Relaxed structures from a DFT study of Ag substituting for Al at the Σ5 (210)[001] symmetric tilt grain boundary in L12 Al3Sc

They can include metastable forms and reference structures, such as a clean host or a free molecule. Learned potentials proposed many of the starting structures, and made any amorphous part.

A periodic cell (AgAl80Sc27), relaxed in r2SCAN:
108
Lattice="12.2598 0 0 0 12.2598 0 0 0 12.2598" pbc="T T T"
Sc 4.082 0.002 0.002
Sc 8.178 0.002 0.003
Al 2.022 2.043 0.01
Al 6.131 2.043 0.005
Al 10.24 2.044 0.011
Sc 4.083 4.085 0.002
Sc 8.178 4.085 0.003
Al 2.046 6.132 0.001
Al 6.13 6.127 0.004
Al 10.215 6.133 0.001
Sc 0.001 8.174 0.001
Sc 4.088 8.173 0.001
Sc 8.174 8.173 0.001
Al 2.046 10.214 0.001
Al 6.131 10.22 0.004
Al 10.214 10.214 0
Al 2.02 0.012 2.044
Al 6.131 0.003 2.043
Al 10.24 0.012 2.043
Ag 0.001 2.043 2.044
Al 4.096 2.044 2.043
Al 8.165 2.043 2.044
Al 2.021 4.075 2.044
Al 6.13 4.083 2.044
Al 10.242 4.075 2.043
Al 0.001 6.125 2.043
Al 4.082 6.126 2.044
Al 8.179 6.126 2.043
Al 2.044 8.173 2.044
Al 6.131 8.173 2.044
Al 10.217 8.173 2.043
Al 0.001 10.222 2.044
Al 4.082 10.22 2.044
Al 8.179 10.22 2.043
Sc 4.083 0.002 4.085
Sc 8.178 0.002 4.085
Al 2.021 2.043 4.076
Al 6.13 2.043 4.082
Al 10.239 2.043 4.077
Sc 0 4.128 4.129
Sc 4.083 4.084 4.085
Sc 8.179 4.085 4.085
Al 2.047 6.132 4.087
Al 6.131 6.127 4.083
Al 10.215 6.133 4.086
Sc 0 8.173 4.087
Sc 4.088 8.173 4.087
Sc 8.173 8.173 4.086
Al 2.046 10.214 4.087
Al 6.131 10.22 4.083
Al 10.215 10.214 4.087
Sc 0.001 12.218 4.129
Al 2.046 0 6.133
Al 6.13 0.002 6.127
Al 10.215 -0.001 6.133
Al 0 2.043 6.125
Al 4.082 2.043 6.128
Al 8.179 2.043 6.127
Al 2.046 4.087 6.133
Al 6.13 4.084 6.127
Al 10.215 4.086 6.133
Al 0.001 6.139 6.141
Al 4.088 6.129 6.13
Al 8.172 6.128 6.13
Al 2.048 8.173 6.133
Al 6.131 8.173 6.128
Al 10.213 8.173 6.133
Al 0 10.207 6.14
Al 4.089 10.217 6.13
Al 8.172 10.218 6.13
Sc 0.001 0 8.174
Sc 4.089 0 8.174
Sc 8.172 0 8.173
Al 2.045 2.044 8.174
Al 6.131 2.043 8.174
Al 10.217 2.043 8.174
Sc 0 4.087 8.174
Sc 4.089 4.087 8.174
Sc 8.172 4.087 8.174
Al 2.048 6.132 8.174
Al 6.131 6.128 8.174
Al 10.213 6.132 8.174
Sc 0.001 8.173 8.174
Sc 4.097 8.173 8.174
Sc 8.165 8.173 8.173
Al 2.049 10.214 8.174
Al 6.131 10.218 8.173
Al 10.213 10.214 8.173
Al 2.046 0 10.214
Al 6.131 0.002 10.22
Al 10.215 0 10.214
Al 0.001 2.043 10.222
Al 4.082 2.043 10.22
Al 8.179 2.043 10.22
Al 2.046 4.087 10.214
Al 6.131 4.085 10.22
Al 10.215 4.086 10.214
Al 0.001 6.139 10.207
Al 4.089 6.129 10.217
Al 8.172 6.129 10.217
Al 2.048 8.173 10.214
Al 6.13 8.173 10.219
Al 10.213 8.174 10.214
Al 0.001 10.207 10.207
Al 4.089 10.218 10.217
Al 8.173 10.217 10.217
Sc 0.001 4.128 12.218
Sc 0.001 12.218 12.218

A periodic cell (AgAl125Sc42), relaxed in r2SCAN with the first 24 atoms held:
168
Lattice="12.2598 0 0 0 9.1379 0 0 0 26.415" pbc="T T T"
Al 2.043 1.541 0.216
Al 6.13 1.541 0.216
Al 10.217 1.541 0.216
Sc 0 8.482 0.871
Sc 4.087 8.482 0.871
Sc 8.173 8.482 0.871
Al 2.043 4.019 1.262
Al 6.13 4.019 1.262
Al 10.217 4.019 1.262
Al 0 2.273 1.929
Al 4.087 2.273 1.929
Al 8.173 2.273 1.929
Al 0 6.841 24.487
Al 4.087 6.841 24.487
Al 8.173 6.841 24.487
Al 2.043 8.588 25.153
Al 6.13 8.588 25.153
Al 10.217 8.588 25.153
Sc 0 3.913 25.544
Sc 4.087 3.913 25.544
Sc 8.173 3.913 25.544
Al 2.043 6.11 26.199
Al 6.13 6.11 26.199
Al 10.217 6.11 26.199
Al 2.045 6.925 2.257
Al 6.132 6.926 2.256
Al 10.218 6.926 2.257
Al 2.044 0.465 2.864
Al 6.131 0.465 2.863
Al 10.217 0.465 2.863
Sc 0.001 5.029 2.975
Sc 4.087 5.029 2.975
Sc 8.173 5.03 2.975
Al 0 7.798 3.832
Al 4.086 7.798 3.832
Al 8.173 7.799 3.83
Al 2.041 3.204 3.886
Al 6.128 3.204 3.886
Al 10.215 3.205 3.886
Sc -0.001 1.391 4.748
Sc 4.085 1.391 4.748
Sc 8.172 1.394 4.749
Al 2.043 5.929 4.818
Al 6.128 5.932 4.816
Al 10.217 5.932 4.816
Al 4.085 4.115 5.712
Al 8.171 4.119 5.711
Al 12.258 4.116 5.712
Al 2.042 8.693 5.655
Al 6.127 8.694 5.654
Al 10.217 8.694 5.654
Al 2.042 2.293 6.611
Al 6.126 2.295 6.61
Al 10.218 2.295 6.609
Sc 0 6.86 6.612
Sc 4.084 6.86 6.611
Sc 8.172 6.865 6.605
Al 0.004 0.47 7.51
Al 4.081 0.47 7.51
Al 8.173 0.473 7.503
Al 2.043 5.027 7.566
Al 6.129 5.031 7.563
Al 10.216 5.031 7.563
Al 2.042 7.799 8.404
Al 6.126 7.8 8.395
Al 10.217 7.8 8.395
Sc 0.003 3.195 8.468
Sc 4.081 3.195 8.468
Sc 8.173 3.195 8.467
Al 2.043 1.383 9.332
Al 6.122 1.388 9.33
Al 10.224 1.388 9.331
Al 0 5.923 9.39
Al 4.084 5.923 9.39
Al 8.172 5.928 9.376
Sc 8.171 8.703 10.232
Sc 0.006 8.696 10.251
Sc 4.077 8.696 10.251
Al 2.041 4.107 10.403
Al 6.124 4.122 10.354
Al 10.217 4.122 10.354
Al 2.04 6.788 10.946
Al 6.135 6.807 10.943
Al 10.205 6.807 10.942
Al 0.001 2.321 11.309
Al 4.081 2.321 11.308
Al 8.171 2.317 11.288
Al 6.131 0.576 11.944
Al 10.213 0.577 11.944
Al 2.042 0.63 11.986
Sc 8.173 5.25 12.339
Sc 4.126 5.309 12.352
Sc 12.218 5.312 12.351
Al 6.121 3.05 12.995
Al 10.217 3.05 12.995
Ag 2.037 3.059 12.99
Al 2.042 7.621 13.401
Al 6.138 7.607 13.414
Al 10.207 7.607 13.413
Sc 4.12 0.63 14.088
Sc 12.223 0.631 14.088
Sc 8.171 0.665 14.078
Al 2.043 5.135 14.442
Al 6.141 5.137 14.476
Al 10.205 5.138 14.476
Al 0.002 6.866 15.123
Al 4.081 6.867 15.123
Al 8.171 6.875 15.141
Al 2.043 2.217 15.401
Al 6.133 2.22 15.463
Al 10.212 2.22 15.463
Al 2.044 8.691 16.057
Al 6.135 8.684 16.071
Al 10.212 8.684 16.071
Sc 4.089 4.122 16.168
Sc 8.173 4.121 16.188
Sc 12.256 4.12 16.166
Al 0.009 1.356 17.02
Al 4.077 1.356 17.02
Al 8.173 1.352 17.037
Al 2.044 5.944 17.066
Al 6.131 5.946 17.092
Al 10.217 5.945 17.092
Sc 0.001 7.76 17.942
Sc 4.084 7.76 17.942
Al 2.043 3.208 17.989
Al 6.128 3.218 18.018
Al 10.217 3.218 18.017
Sc 8.173 7.76 17.954
Al 2.043 0.458 18.848
Al 6.127 0.462 18.851
Al 10.219 0.462 18.851
Al 0.004 5.032 18.903
Al 4.079 5.032 18.904
Al 8.172 5.033 18.915
Sc 0.002 2.291 19.803
Sc 4.083 2.291 19.803
Sc 8.172 2.291 19.81
Al 2.042 6.861 19.803
Al 6.127 6.86 19.809
Al 10.217 6.859 19.808
Al 0 8.686 20.702
Al 4.085 8.686 20.702
Al 8.172 8.685 20.705
Al 2.042 4.118 20.761
Al 6.127 4.12 20.765
Al 10.216 4.119 20.765
Al 2.042 1.362 21.598
Al 6.127 1.361 21.6
Al 10.217 1.361 21.599
Sc 0 5.957 21.664
Sc 4.083 5.957 21.664
Sc 8.172 5.958 21.668
Al 2.041 7.772 22.529
Al 6.127 7.771 22.53
Al 10.215 7.771 22.53
Al -0.001 3.227 22.583
Al 4.085 3.227 22.584
Al 8.172 3.227 22.586
Sc 0 0.458 23.437
Sc 4.085 0.457 23.437
Sc 8.173 0.457 23.437
Al 2.04 5.029 23.55
Al 6.126 5.029 23.551
Al 10.214 5.029 23.552
Al 2.042 2.357 24.159
Al 6.128 2.356 24.159
Al 10.215 2.356 24.159

A periodic cell (AgAl125Sc42), relaxed in r2SCAN with the first 24 atoms held:
168
Lattice="12.2598 0 0 0 9.1379 0 0 0 26.415" pbc="T T T"
Al 2.043 1.541 0.216
Al 6.13 1.541 0.216
Al 10.217 1.541 0.216
Sc 0 8.482 0.871
Sc 4.087 8.482 0.871
Sc 8.173 8.482 0.871
Al 2.043 4.019 1.262
Al 6.13 4.019 1.262
Al 10.217 4.019 1.262
Al 0 2.273 1.929
Al 4.087 2.273 1.929
Al 8.173 2.273 1.929
Al 0 6.841 24.487
Al 4.087 6.841 24.487
Al 8.173 6.841 24.487
Al 2.043 8.588 25.153
Al 6.13 8.588 25.153
Al 10.217 8.588 25.153
Sc 0 3.913 25.544
Sc 4.087 3.913 25.544
Sc 8.173 3.913 25.544
Al 2.043 6.11 26.199
Al 6.13 6.11 26.199
Al 10.217 6.11 26.199
Al 2.045 6.925 2.256
Al 6.132 6.924 2.255
Al 10.219 6.925 2.255
Al 2.044 0.462 2.864
Al 6.13 0.463 2.862
Al 10.218 0.463 2.862
Sc 0 5.029 2.973
Sc 4.087 5.029 2.974
Sc 8.174 5.028 2.973
Al 0.001 7.797 3.83
Al 4.086 7.797 3.829
Al 8.173 7.796 3.828
Al 2.042 3.203 3.885
Al 6.128 3.202 3.883
Al 10.215 3.202 3.883
Sc -0.001 1.389 4.75
Sc 4.085 1.389 4.749
Sc 8.172 1.39 4.746
Al 2.043 5.93 4.814
Al 6.13 5.928 4.813
Al 10.216 5.928 4.813
Al -0.001 4.114 5.709
Al 4.085 4.114 5.709
Al 8.172 4.113 5.708
Al 2.042 8.689 5.65
Al 6.129 8.689 5.651
Al 10.215 8.689 5.651
Al 2.042 2.287 6.611
Al 6.129 2.288 6.606
Al 10.216 2.288 6.606
Sc 0 6.86 6.608
Sc 4.085 6.86 6.608
Sc 8.172 6.858 6.602
Al 0.003 0.463 7.509
Al 4.082 0.464 7.509
Al 8.173 0.461 7.503
Al 2.043 5.027 7.559
Al 6.131 5.023 7.556
Al 10.215 5.023 7.556
Al 2.042 7.793 8.411
Al 6.134 7.781 8.393
Al 10.21 7.781 8.394
Sc -0.001 3.19 8.461
Sc 4.086 3.189 8.461
Sc 8.173 3.183 8.463
Al 2.043 1.375 9.35
Al 6.13 1.373 9.325
Al 10.217 1.373 9.326
Al 4.086 5.915 9.379
Al 8.172 5.913 9.374
Al 12.258 5.916 9.379
Sc 4.11 8.668 10.233
Sc 8.171 8.682 10.243
Sc 12.233 8.668 10.235
Al 2.041 4.117 10.336
Al 6.127 4.099 10.347
Al 10.214 4.099 10.347
Al 6.129 6.774 10.949
Al 10.211 6.773 10.949
Al 2.04 6.777 10.951
Al 0.002 2.292 11.285
Al 4.082 2.293 11.286
Al 8.171 2.303 11.283
Ag 2.044 0.589 11.947
Al 6.127 0.577 11.943
Al 10.218 0.578 11.944
Sc 4.091 5.207 12.323
Sc 8.172 5.224 12.333
Sc 12.253 5.207 12.322
Al 2.039 3.021 13.006
Al 6.118 3.041 12.998
Al 10.219 3.041 12.998
Al 2.041 7.646 13.404
Al 6.132 7.62 13.411
Al 10.216 7.62 13.411
Sc 4.117 0.689 14.11
Sc 8.173 0.687 14.076
Sc 12.228 0.691 14.11
Al 2.044 5.166 14.437
Al 6.132 5.147 14.461
Al 10.216 5.147 14.461
Al 0.006 6.886 15.111
Al 4.079 6.887 15.111
Al 8.172 6.884 15.126
Al 2.045 2.218 15.471
Al 6.137 2.232 15.471
Al 10.21 2.233 15.471
Al 2.045 8.694 16.059
Al 6.134 8.695 16.07
Al 10.215 8.696 16.07
Sc 0.002 4.126 16.164
Sc 4.086 4.127 16.164
Sc 8.173 4.133 16.18
Al 4.09 1.361 17.041
Al 8.173 1.362 17.042
Al 12.257 1.361 17.04
Al 2.044 5.955 17.071
Al 6.129 5.953 17.085
Al 10.22 5.953 17.086
Sc 0 7.766 17.944
Sc 4.086 7.766 17.944
Sc 8.173 7.765 17.948
Al 2.043 3.227 18.012
Al 6.129 3.23 18.021
Al 10.217 3.23 18.021
Al 2.043 0.465 18.851
Al 6.13 0.467 18.855
Al 10.216 0.467 18.855
Al 0.002 5.039 18.904
Al 4.083 5.04 18.904
Al 8.172 5.04 18.912
Sc 0 2.297 19.811
Sc 4.086 2.298 19.811
Sc 8.173 2.299 19.815
Al 2.043 6.865 19.805
Al 6.128 6.865 19.808
Al 10.217 6.865 19.808
Al 0.001 8.69 20.705
Al 4.085 8.69 20.705
Al 8.173 8.691 20.705
Al 2.042 4.125 20.763
Al 6.128 4.126 20.765
Al 10.216 4.126 20.765
Al 2.043 1.365 21.6
Al 6.128 1.366 21.602
Al 10.217 1.365 21.602
Sc 0 5.962 21.666
Sc 4.084 5.962 21.667
Sc 8.172 5.963 21.668
Al 2.041 7.775 22.529
Al 6.127 7.775 22.531
Al 10.215 7.775 22.531
Al 4.086 3.23 22.585
Al 8.172 3.231 22.587
Al 12.259 3.231 22.585
Sc 0 0.461 23.441
Sc 4.085 0.461 23.441
Sc 8.173 0.461 23.44
Al 2.04 5.032 23.552
Al 6.126 5.033 23.552
Al 10.214 5.033 23.552
Al 2.043 2.359 24.161
Al 6.129 2.359 24.161
Al 10.215 2.359 24.161

A periodic cell (AgAl125Sc42), relaxed in r2SCAN with the first 24 atoms held:
168
Lattice="12.2598 0 0 0 9.1379 0 0 0 26.415" pbc="T T T"
Al 2.043 1.541 0.216
Al 6.13 1.541 0.216
Al 10.217 1.541 0.216
Sc 0 8.482 0.871
Sc 4.087 8.482 0.871
Sc 8.173 8.482 0.871
Al 2.043 4.019 1.262
Al 6.13 4.019 1.262
Al 10.217 4.019 1.262
Al 0 2.273 1.929
Al 4.087 2.273 1.929
Al 8.173 2.273 1.929
Al 0 6.841 24.487
Al 4.087 6.841 24.487
Al 8.173 6.841 24.487
Al 2.043 8.588 25.153
Al 6.13 8.588 25.153
Al 10.217 8.588 25.153
Sc 0 3.913 25.544
Sc 4.087 3.913 25.544
Sc 8.173 3.913 25.544
Al 2.043 6.11 26.199
Al 6.13 6.11 26.199
Al 10.217 6.11 26.199
Al 2.046 6.925 2.256
Al 6.132 6.925 2.255
Al 10.217 6.925 2.255
Al 2.044 0.464 2.861
Al 6.13 0.464 2.863
Al 10.216 0.464 2.862
Sc 0 5.03 2.972
Sc 4.09 5.03 2.974
Sc 8.171 5.029 2.973
Al 0 7.799 3.828
Al 4.086 7.798 3.832
Al 8.173 7.798 3.831
Al 2.043 3.203 3.882
Al 6.128 3.203 3.887
Al 10.213 3.203 3.881
Sc 4.086 1.39 4.749
Sc 8.171 1.39 4.749
Sc 12.258 1.391 4.745
Al 2.044 5.932 4.812
Al 6.13 5.931 4.817
Al 10.214 5.931 4.812
Al 2.043 8.691 5.65
Al 10.214 8.691 5.649
Al 4.087 4.115 5.711
Al 8.169 4.114 5.711
Al 12.258 4.117 5.697
Al 6.128 8.692 5.658
Al 2.043 2.29 6.601
Al 6.129 2.291 6.611
Al 10.213 2.289 6.602
Sc -0.001 6.862 6.606
Sc 4.086 6.859 6.609
Sc 8.172 6.859 6.609
Al 4.086 0.466 7.511
Al 8.172 0.466 7.51
Al 12.259 0.468 7.505
Al 2.044 5.026 7.557
Al 6.129 5.025 7.564
Al 10.215 5.026 7.558
Sc -0.001 3.2 8.409
Al 2.043 7.791 8.395
Al 6.128 7.79 8.406
Al 10.214 7.79 8.395
Sc 4.082 3.187 8.471
Sc 8.175 3.187 8.47
Al 2.023 1.383 9.332
Al 6.129 1.379 9.332
Al 10.235 1.383 9.332
Al 4.089 5.918 9.384
Al 8.168 5.918 9.384
Al 12.258 5.903 9.377
Sc 12.258 8.641 10.223
Sc 4.076 8.695 10.252
Sc 8.179 8.694 10.252
Al 2.006 4.093 10.358
Al 6.128 4.111 10.352
Al 10.248 4.093 10.358
Al 2.044 6.78 10.942
Al 10.209 6.778 10.942
Al 6.127 6.788 10.955
Al 4.078 2.313 11.294
Al 8.178 2.312 11.293
Ag 12.257 2.343 11.344
Al 2.005 0.599 11.939
Al 6.128 0.584 11.945
Al 10.252 0.598 11.938
Sc 4.08 5.228 12.333
Sc 8.179 5.226 12.332
Sc -0.001 5.352 12.382
Al 6.126 3.049 12.994
Al 1.983 3.06 13.001
Al 10.269 3.058 13.001
Al 2.048 7.63 13.402
Al 6.13 7.627 13.414
Al 10.209 7.629 13.402
Sc 12.258 0.647 14.118
Sc 4.076 0.692 14.066
Sc 8.181 0.692 14.067
Al 2.05 5.155 14.469
Al 6.13 5.153 14.46
Al 10.21 5.154 14.47
Al 4.087 6.889 15.127
Al 8.169 6.888 15.127
Al 12.258 6.884 15.134
Al 2.043 2.229 15.464
Al 6.13 2.226 15.46
Al 10.217 2.229 15.463
Al 2.049 8.694 16.069
Al 6.131 8.696 16.063
Al 10.213 8.694 16.069
Sc -0.001 4.13 16.172
Sc 4.09 4.131 16.175
Sc 8.169 4.13 16.175
Al 0 1.362 17.04
Al 4.086 1.359 17.031
Al 8.173 1.359 17.031
Al 2.045 5.95 17.09
Al 6.131 5.954 17.085
Al 10.216 5.95 17.091
Sc -0.001 7.766 17.948
Sc 4.087 7.765 17.95
Al 2.043 3.225 18.016
Al 6.13 3.226 18.016
Al 10.216 3.225 18.016
Sc 8.172 7.765 17.95
Al 2.043 0.464 18.855
Al 6.129 0.465 18.852
Al 10.216 0.465 18.854
Al 4.085 5.038 18.911
Al 8.171 5.037 18.91
Al 12.258 5.038 18.912
Sc -0.001 2.295 19.811
Sc 4.086 2.295 19.808
Sc 8.172 2.295 19.808
Al 2.042 6.864 19.81
Al 6.129 6.863 19.809
Al 10.215 6.864 19.81
Al 0 8.689 20.707
Al 4.086 8.689 20.705
Al 8.173 8.689 20.706
Al 2.042 4.124 20.766
Al 6.129 4.123 20.765
Al 10.215 4.124 20.766
Al 2.042 1.364 21.602
Al 6.129 1.365 21.601
Al 10.216 1.365 21.602
Sc 4.085 5.961 21.668
Sc 8.172 5.961 21.668
Sc 12.258 5.96 21.669
Al 2.041 7.774 22.531
Al 6.128 7.774 22.53
Al 10.214 7.774 22.531
Al 4.086 3.229 22.586
Al 8.171 3.229 22.586
Al 12.258 3.229 22.586
Sc -0.001 0.46 23.439
Sc 4.086 0.459 23.439
Sc 8.173 0.459 23.439
Al 2.041 5.031 23.552
Al 6.127 5.031 23.552
Al 10.213 5.031 23.553
Al 2.042 2.358 24.161
Al 6.129 2.358 24.16
Al 10.215 2.358 24.161

A periodic cell (AgAl125Sc42), relaxed in r2SCAN with the first 24 atoms held:
168
Lattice="12.2598 0 0 0 9.1379 0 0 0 26.415" pbc="T T T"
Al 2.043 1.541 0.216
Al 6.13 1.541 0.216
Al 10.217 1.541 0.216
Sc 0 8.482 0.871
Sc 4.087 8.482 0.871
Sc 8.173 8.482 0.871
Al 2.043 4.019 1.262
Al 6.13 4.019 1.262
Al 10.217 4.019 1.262
Al 0 2.273 1.929
Al 4.087 2.273 1.929
Al 8.173 2.273 1.929
Al 0 6.841 24.487
Al 4.087 6.841 24.487
Al 8.173 6.841 24.487
Al 2.043 8.588 25.153
Al 6.13 8.588 25.153
Al 10.217 8.588 25.153
Sc 0 3.913 25.544
Sc 4.087 3.913 25.544
Sc 8.173 3.913 25.544
Al 2.043 6.11 26.199
Al 6.13 6.11 26.199
Al 10.217 6.11 26.199
Al 2.045 6.927 2.255
Al 6.133 6.926 2.255
Al 10.218 6.927 2.255
Al 2.044 0.464 2.863
Al 6.13 0.464 2.862
Al 10.217 0.464 2.862
Sc 0 5.03 2.969
Sc 4.088 5.031 2.969
Sc 8.174 5.031 2.973
Al 0 7.797 3.829
Al 4.086 7.797 3.829
Al 8.173 7.8 3.828
Al 2.042 3.205 3.884
Al 6.128 3.204 3.884
Al 10.216 3.205 3.884
Sc -0.001 1.389 4.748
Sc 4.085 1.389 4.747
Sc 8.172 1.393 4.746
Al 2.043 5.93 4.81
Al 6.128 5.931 4.814
Al 10.219 5.931 4.814
Al 0 4.117 5.706
Al 4.085 4.117 5.706
Al 8.172 4.119 5.707
Al 2.043 8.691 5.657
Al 6.128 8.693 5.651
Al 10.217 8.694 5.652
Al 2.043 2.296 6.603
Al 6.128 2.295 6.604
Al 10.217 2.295 6.603
Sc 0.003 6.862 6.604
Sc 4.084 6.862 6.604
Sc 8.173 6.863 6.602
Al 0.006 0.468 7.507
Al 4.081 0.468 7.507
Al 8.173 0.468 7.499
Al 2.043 5.021 7.544
Al 6.125 5.035 7.564
Al 10.222 5.036 7.565
Al 2.042 7.783 8.427
Al 6.129 7.79 8.393
Al 10.216 7.79 8.394
Sc 0.003 3.193 8.466
Sc 4.083 3.192 8.465
Sc 8.173 3.194 8.456
Al 2.044 1.381 9.329
Al 6.135 1.388 9.318
Al 10.212 1.388 9.318
Al 0.012 5.931 9.398
Al 4.073 5.93 9.398
Al 8.172 5.924 9.377
Sc 4.115 8.716 10.238
Sc 8.172 8.691 10.233
Sc 12.229 8.716 10.238
Al 6.13 4.12 10.34
Al 10.212 4.12 10.34
Al 2.042 4.136 10.359
Al 6.123 6.787 10.945
Al 10.219 6.786 10.945
Ag 2.042 6.783 10.973
Al 4.088 2.313 11.283
Al 8.172 2.314 11.271
Al 12.256 2.312 11.284
Al 2.044 0.568 11.929
Al 6.138 0.576 11.939
Al 10.208 0.577 11.94
Sc 8.172 5.24 12.337
Sc 4.129 5.196 12.36
Sc 12.216 5.197 12.361
Al 2.04 3.043 13.004
Al 6.138 3.041 12.999
Al 10.201 3.042 13
Al 2.043 7.619 13.402
Al 6.133 7.616 13.411
Al 10.216 7.616 13.411
Sc 4.096 0.714 14.064
Sc 8.174 0.694 14.069
Sc 12.251 0.714 14.064
Al 6.139 5.139 14.476
Al 10.208 5.139 14.476
Al 2.044 5.16 14.451
Al 0.002 6.889 15.119
Al 4.084 6.889 15.119
Al 8.173 6.885 15.132
Al 2.044 2.228 15.468
Al 6.136 2.233 15.469
Al 10.212 2.234 15.47
Al 2.045 8.691 16.043
Al 6.131 8.695 16.063
Al 10.22 8.694 16.063
Sc 0.002 4.131 16.176
Sc 4.085 4.132 16.176
Sc 8.173 4.13 16.192
Al 0 1.358 17.032
Al 4.088 1.358 17.032
Al 8.173 1.357 17.038
Al 2.044 5.955 17.082
Al 6.13 5.954 17.093
Al 10.22 5.953 17.094
Sc 0.001 7.765 17.948
Sc 4.086 7.765 17.948
Al 2.043 3.227 18.017
Al 6.129 3.226 18.023
Al 10.217 3.227 18.023
Sc 8.174 7.764 17.951
Al 2.044 0.463 18.852
Al 6.13 0.463 18.855
Al 10.217 0.463 18.855
Al 0.001 5.038 18.911
Al 4.084 5.038 18.911
Al 8.173 5.038 18.917
Sc 0.001 2.293 19.809
Sc 4.085 2.293 19.809
Sc 8.173 2.294 19.812
Al 2.043 6.864 19.807
Al 6.128 6.864 19.811
Al 10.217 6.864 19.81
Al 0 8.688 20.706
Al 4.086 8.688 20.706
Al 8.173 8.688 20.707
Al 2.043 4.123 20.766
Al 6.128 4.124 20.767
Al 10.216 4.124 20.766
Al 2.043 1.362 21.601
Al 6.128 1.363 21.602
Al 10.217 1.363 21.602
Sc 0 5.961 21.669
Sc 4.085 5.96 21.669
Sc 8.172 5.961 21.67
Al 2.042 7.774 22.531
Al 6.127 7.774 22.531
Al 10.215 7.773 22.531
Al 0 3.229 22.586
Al 4.085 3.228 22.586
Al 8.172 3.229 22.587
Sc 0 0.459 23.44
Sc 4.086 0.459 23.441
Sc 8.173 0.46 23.44
Al 2.041 5.031 23.552
Al 6.126 5.03 23.552
Al 10.214 5.031 23.553
Al 2.042 2.357 24.16
Al 6.129 2.357 24.161
Al 10.216 2.358 24.161
